Relaxed structures: Cmc21 MoP2(111) on R-3m Sb2Te3(0001)

2 cells of MoP2(111) on 4 of Sb2Te3(0001), with [11-2] along [10-10]; the film is strained by −2.5% and −4.1% in the plane and +1.4% along its normal. The learned potential PET-MAD placed the film on the substrate, for up to three pairs of terminations. DFT then relaxed up to 6 Å on each side of the interface, with the rest of the substrate held and the rest of the film rigid, and the same atoms of each slab alone.

The interface (20 Mo, 40 P, 24 Sb and 36 Te atoms), relaxed in r2SCAN+rVV10:
120
Lattice="0 7.4168 0 -8.5641 0 0 0 0 56" pbc="T T F"
Te -8.559 0 6.68
Te -4.277 0 6.68
Te -6.418 3.709 6.68
Te -2.136 3.709 6.68
Sb -6.419 1.239 8.371
Sb -2.137 1.239 8.371
Sb -8.56 4.948 8.371
Sb -4.278 4.948 8.371
Te -8.562 2.474 10.343
Te -4.28 2.474 10.343
Te -6.421 6.183 10.343
Te -2.139 6.183 10.343
Sb -4.282 0 12.31
Sb 0 0 12.31
Sb -6.423 3.708 12.31
Sb -2.141 3.708 12.31
Te -6.423 1.236 14.012
Te -2.141 1.236 14.012
Te -4.282 4.944 14.012
Te 0 4.944 14.012
Te -4.282 2.472 17.041
Te 0 2.472 17.041
Te -6.423 6.181 17.041
Te -2.141 6.181 17.041
Sb -4.282 0 18.742
Sb 0 0 18.742
Sb -6.423 3.708 18.742
Sb -2.141 3.708 18.742
Te -6.423 1.236 20.715
Te -2.141 1.236 20.715
Te -4.282 4.944 20.715
Te 0 4.944 20.715
Sb -4.282 2.472 22.689
Sb 0 2.472 22.689
Sb -6.423 6.181 22.689
Sb -2.141 6.181 22.689
Te -4.282 0 24.391
Te 0 0 24.391
Te -6.423 3.708 24.391
Te -2.141 3.708 24.391
Te -6.423 1.236 27.419
Te -2.141 1.236 27.419
Te -4.282 4.944 27.419
Te 0 4.944 27.419
Sb -4.282 2.472 29.121
Sb 0 2.472 29.121
Sb -6.423 6.181 29.121
Sb -2.141 6.181 29.121
Te -0.021 7.384 31.047
Te -4.321 0.009 31.131
Te -6.431 3.69 31.086
Te -2.047 3.725 31.164
Sb -6.37 1.143 33
Sb -2.129 1.223 33.148
Sb -4.281 4.923 33.087
Sb -0.133 4.845 33.194
Te -4.335 2.426 34.694
Te -2.19 6.176 34.799
Te -6.196 6.207 34.944
Te -0.188 2.478 35.036
P -3.455 2.943 37.425
P -7.8 6.655 37.465
P -3.332 0.803 37.74
P -6.124 1.766 37.682
Mo -1.07 3.277 37.676
P -1.829 5.455 37.724
Mo -5.385 6.987 37.652
P -7.607 4.536 37.775
Mo -1.085 0.197 38.525
Mo -5.365 3.906 38.51
P -8.002 1.879 38.709
P -3.735 5.598 38.698
P -6.097 7.255 39.937
P -1.81 3.546 39.963
Mo -3.688 0.161 40.216
P -4.581 2.424 40.24
Mo -7.967 3.867 40.223
P -0.306 6.126 40.249
P -1.723 1.497 40.513
P -6.002 5.206 40.507
Mo -8.025 0.853 41.068
Mo -3.744 4.565 41.071
P -6.329 2.513 41.45
P -2.057 6.225 41.453
P -4.476 0.45 42.599
P -0.194 4.158 42.599
Mo -2.084 0.799 42.864
P -2.976 3.053 42.866
Mo -6.366 4.508 42.864
P -7.258 6.761 42.866
P -0.086 2.109 43.123
P -4.369 5.818 43.123
Mo -6.399 1.47 43.701
Mo -2.117 5.178 43.701
P -4.724 3.148 44.074
P -0.442 6.856 44.074
P -2.839 1.096 45.236
P -7.121 4.804 45.236
Mo -0.443 1.416 45.478
P -1.306 3.677 45.467
Mo -4.725 5.124 45.478
P -5.588 7.386 45.467
P -7.023 2.754 45.759
P -2.741 6.462 45.759
Mo -4.77 2.097 46.31
Mo -0.488 5.805 46.31
P -7.341 0.045 46.655
P -3.059 3.754 46.655
P -1.187 1.68 47.917
P -5.469 5.388 47.917
Mo -7.36 2.062 48.015
Mo -3.078 5.771 48.015
P -3.997 0.627 48.341
P -8.279 4.335 48.341
P -5.41 3.29 48.456
P -1.128 6.998 48.456
Mo -3.095 2.83 48.75
Mo -7.377 6.538 48.75
P -5.884 0.732 49.462
P -1.602 4.44 49.462

The strained slab of Cmc21 MoP2(111) alone (20 Mo and 40 P atoms), relaxed in r2SCAN+rVV10:
60
Lattice="0 7.4168 0 -8.5641 0 0 0 0 25.6" pbc="T T F"
P -3.51 2.934 6.706
P -7.792 6.643 6.706
P -6.153 1.753 7.05
P -1.871 5.462 7.049
P -3.382 0.824 7.105
Mo -1.154 3.275 7.091
P -7.664 4.532 7.105
Mo -5.436 6.983 7.091
Mo -1.114 0.194 7.85
Mo -5.396 3.902 7.85
P -8.04 1.883 8.062
P -3.758 5.591 8.062
P -1.832 3.56 9.323
P -6.114 7.268 9.323
Mo -3.705 0.159 9.592
P -4.602 2.427 9.592
Mo -7.987 3.867 9.592
P -0.32 6.136 9.592
P -1.745 1.503 9.852
P -6.027 5.211 9.852
Mo -8.052 0.862 10.428
Mo -3.77 4.57 10.428
P -6.353 2.522 10.803
P -2.071 6.23 10.803
P -4.493 0.451 11.957
P -0.211 4.159 11.957
Mo -2.101 0.8 12.222
P -2.993 3.054 12.224
Mo -6.383 4.509 12.222
P -7.276 6.762 12.224
P -0.104 2.111 12.48
P -4.386 5.819 12.48
Mo -6.417 1.471 13.059
Mo -2.134 5.179 13.059
P -4.742 3.149 13.432
P -0.459 6.857 13.432
P -2.856 1.097 14.594
P -7.138 4.805 14.594
Mo -0.461 1.417 14.836
P -1.323 3.678 14.825
Mo -4.743 5.125 14.836
P -5.605 7.387 14.825
P -7.041 2.755 15.117
P -2.759 6.463 15.117
Mo -4.787 2.098 15.668
Mo -0.505 5.806 15.668
P -7.359 0.046 16.013
P -3.077 3.755 16.013
P -1.204 1.681 17.275
P -5.486 5.389 17.275
Mo -7.377 2.063 17.373
Mo -3.095 5.772 17.373
P -4.014 0.628 17.699
P -8.296 4.336 17.699
P -5.427 3.291 17.814
P -1.145 6.999 17.814
Mo -3.112 2.831 18.108
Mo -7.394 6.539 18.108
P -5.901 0.733 18.82
P -1.619 4.441 18.82
